Relaxed structures: Fm-3m NdSb(100) on R-3 In6WO12(11-20)

5 cells of NdSb(100) on 2 of In6WO12(11-20), with [001] along [1-10-1]; the film is strained by +0.7% and −4.4% in the plane and +0.4% along its normal. The learned potential PET-MAD placed the film on the substrate, for up to three pairs of terminations. DFT then relaxed up to 6 Å on each side of the interface, with the rest of the substrate held and the rest of the film rigid, and the same atoms of each slab alone.

The interface (48 In, 20 Nd, 96 O, 20 Sb and 8 W atoms), relaxed in r2SCAN+rVV10:
192
Lattice="6.2417 0 0 2.3109 15.7211 0 0 0 44.8" pbc="T T F"
O 1.068 6.941 7.153
O 5.344 14.801 7.153
In 3.829 1.021 7.434
In 1.864 8.882 7.434
O 4.795 2.816 7.574
O 2.83 10.676 7.574
O 1.911 1.536 7.903
O 6.187 9.397 7.903
O 4.51 5.465 7.994
In 5.414 7.38 7.999
O 2.545 13.326 7.994
In 3.449 15.241 7.999
In 2.416 5.689 8.307
O 3.371 7.827 8.299
In 6.692 13.55 8.307
O 7.648 15.688 8.299
O 0.695 4.392 8.419
O 4.971 12.252 8.419
W 5.301 3.903 8.973
W 3.335 11.764 8.973
O 3.308 3.826 9.599
O 7.585 11.687 9.599
In 1.919 2.172 9.921
In 6.195 10.033 9.921
O 5.888 2.429 10.03
O 3.922 10.289 10.03
O 1.117 0.064 10.07
O 5.393 7.924 10.07
O 2.121 6.324 10.263
O 6.397 14.185 10.263
In 5.322 0.311 10.528
In 3.357 8.172 10.528
O 5.441 4.948 10.674
O 3.475 12.808 10.674
O 3.442 0.974 11.046
O 1.477 8.834 11.046
In 6.536 6.832 11.357
In 4.571 14.692 11.357
In 3.08 4.923 11.556
In 7.356 12.784 11.556
O 1.833 3.044 11.842
O 6.109 10.904 11.842
O 3.911 6.852 12.245
O 8.187 14.713 12.245
In 6.202 3.641 12.497
In 4.236 11.502 12.497
O 1.151 5.54 12.711
O 5.427 13.401 12.711
O 5.603 1.555 12.906
O 3.637 9.415 12.906
In 3.324 1.811 12.981
O 4.17 3.898 12.994
In 7.6 9.672 12.981
O 2.204 11.759 12.994
O 1.794 0.231 13.184
O 6.07 8.091 13.184
W 0 0 13.845
W 4.276 7.861 13.845
O 2.482 7.63 14.505
O 6.759 15.49 14.505
O 6.348 3.962 14.695
In 0.952 6.05 14.708
O 4.383 11.823 14.695
In 5.229 13.91 14.708
O 4.915 6.306 14.784
O 2.95 14.166 14.784
O 3.125 2.32 14.978
O 7.402 10.181 14.978
In 4.316 4.219 15.192
In 2.351 12.08 15.192
O 0.365 1.008 15.444
O 4.641 8.869 15.444
O 2.445 4.836 15.828
O 6.721 12.697 15.828
In 1.274 2.926 16.056
In 5.55 10.787 16.056
In 3.985 1.004 16.382
In 2.02 8.865 16.382
O 7.09 6.955 16.609
O 5.125 14.815 16.609
O 4.894 2.922 16.994
O 2.928 10.783 16.994
In 5.219 7.571 17.245
In 3.254 15.432 17.245
O 2.134 1.61 17.459
O 6.41 9.47 17.459
O 4.62 5.485 17.654
In 2.341 5.741 17.729
O 3.187 7.828 17.742
O 2.654 13.345 17.654
In 6.618 13.602 17.729
O 7.463 15.689 17.742
O 0.811 4.161 17.933
O 5.087 12.022 17.933
W 5.259 3.93 18.593
W 3.294 11.791 18.593
O 3.465 3.699 19.253
O 7.742 11.56 19.253
O 1.09 0.032 19.443
O 5.366 7.893 19.443
In 1.935 2.119 19.456
O 5.898 2.376 19.532
In 6.211 9.98 19.456
O 3.933 10.236 19.532
O 2.143 6.25 19.726
O 6.419 14.111 19.726
In 5.299 0.289 19.94
In 3.334 8.15 19.94
O 5.618 4.936 20.186
O 3.7 12.776 20.191
O 1.45 8.757 20.575
O 3.447 0.932 20.656
In 6.547 6.855 20.768
In 4.53 14.737 20.887
In 2.945 4.881 21.087
In 7.307 12.829 21.155
O 1.745 2.973 21.366
O 6.149 10.864 21.376
O 3.919 6.808 21.657
O 2.215 14.644 21.74
In 6.109 3.622 21.938
In 4.265 11.507 21.951
O 1.145 5.493 22.156
O 3.648 9.318 22.199
O 5.474 13.394 22.232
O 5.493 1.45 22.534
O 4.074 3.869 22.468
In 7.637 9.693 22.473
O 2.231 11.763 22.538
In 3.222 1.861 22.615
O 1.864 0.224 22.768
O 6.174 8.001 22.759
W 4.189 7.813 23.238
W 0.011 0.006 23.388
O 6.155 3.785 24.038
In 7.023 6.268 24.015
O 7.035 15.008 24.027
O 4.915 6.263 24.125
O 2.581 7.474 24.096
O 4.557 11.623 24.101
In 5.39 13.688 24.328
O 1.608 9.993 24.562
O 3.284 14.114 24.59
O 3.101 2.582 24.689
In 4.255 4.358 24.739
O 4.574 8.95 24.684
In 2.521 12.045 24.727
O 0.494 0.921 24.951
In 5.898 10.45 25.296
In 1.185 3.003 25.396
O 6.758 12.451 25.458
O 1.378 5.273 25.672
Nd 2.969 8.742 26.324
Nd 2.996 15.131 26.78
Sb 3.801 5.641 27.467
Sb 3.382 11.841 27.54
Sb 6.084 15.194 27.534
Sb 6.234 8.866 27.646
Nd 6.891 5.691 27.728
Nd 3.76 2.51 27.822
Nd 6.522 12.172 27.858
Sb 0.618 2.421 27.978
Sb 3.797 2.578 30.936
Nd 3.653 5.748 30.901
Sb 6.782 5.718 30.945
Sb 3.444 8.843 30.884
Nd 6.578 8.863 30.907
Nd 3.296 11.991 30.886
Sb 3.105 15.127 30.872
Nd 6.231 15.147 30.873
Nd 0.679 2.545 31.039
Sb 6.417 12.008 30.967
Sb 0.665 2.57 34.107
Nd 3.787 2.568 34.122
Sb 3.624 5.715 34.107
Nd 6.746 5.712 34.122
Nd 3.463 8.856 34.122
Sb 6.583 8.859 34.107
Sb 3.3 12.003 34.107
Nd 6.421 12.001 34.122
Nd 3.139 15.145 34.122
Sb 6.259 15.147 34.107
Nd 0.668 2.573 37.301
Nd 3.627 5.717 37.301
Nd 6.586 8.861 37.301
Nd 3.303 12.006 37.301
Nd 6.262 15.15 37.301
Sb 3.788 2.574 37.471
Sb 6.747 5.718 37.471
Sb 3.464 8.862 37.471
Sb 6.423 12.006 37.471
Sb 3.14 15.15 37.471

The strained slab of Fm-3m NdSb(100) alone (20 Nd and 20 Sb atoms), relaxed in r2SCAN+rVV10:
40
Lattice="6.2417 0 0 2.3109 15.7211 0 0 0 23.04" pbc="T T F"
Sb 0.653 2.557 6.674
Sb 3.612 5.701 6.674
Sb 6.57 8.846 6.674
Sb 3.288 11.99 6.674
Sb 6.246 15.134 6.674
Nd 3.773 2.557 6.868
Nd 6.732 5.701 6.868
Nd 3.45 8.846 6.868
Nd 6.408 11.99 6.868
Nd 3.126 15.134 6.868
Nd 0.651 2.553 9.933
Nd 3.61 5.697 9.933
Nd 6.569 8.841 9.933
Nd 3.286 11.985 9.933
Nd 6.245 15.129 9.933
Sb 3.772 2.553 9.981
Sb 6.731 5.697 9.981
Sb 3.448 8.841 9.981
Sb 6.407 11.985 9.981
Sb 3.124 15.13 9.981
Sb 0.65 2.547 13.143
Sb 3.609 5.692 13.143
Sb 6.567 8.836 13.143
Sb 3.285 11.98 13.143
Sb 6.244 15.124 13.143
Nd 3.771 2.545 13.159
Nd 6.73 5.689 13.159
Nd 3.447 8.833 13.159
Nd 6.406 11.978 13.159
Nd 3.123 15.122 13.159
Nd 0.652 2.55 16.338
Nd 3.611 5.694 16.338
Nd 6.57 8.838 16.338
Nd 3.287 11.982 16.338
Nd 6.246 15.127 16.338
Sb 3.772 2.551 16.508
Sb 6.731 5.695 16.508
Sb 3.448 8.839 16.508
Sb 6.407 11.983 16.508
Sb 3.124 15.127 16.508
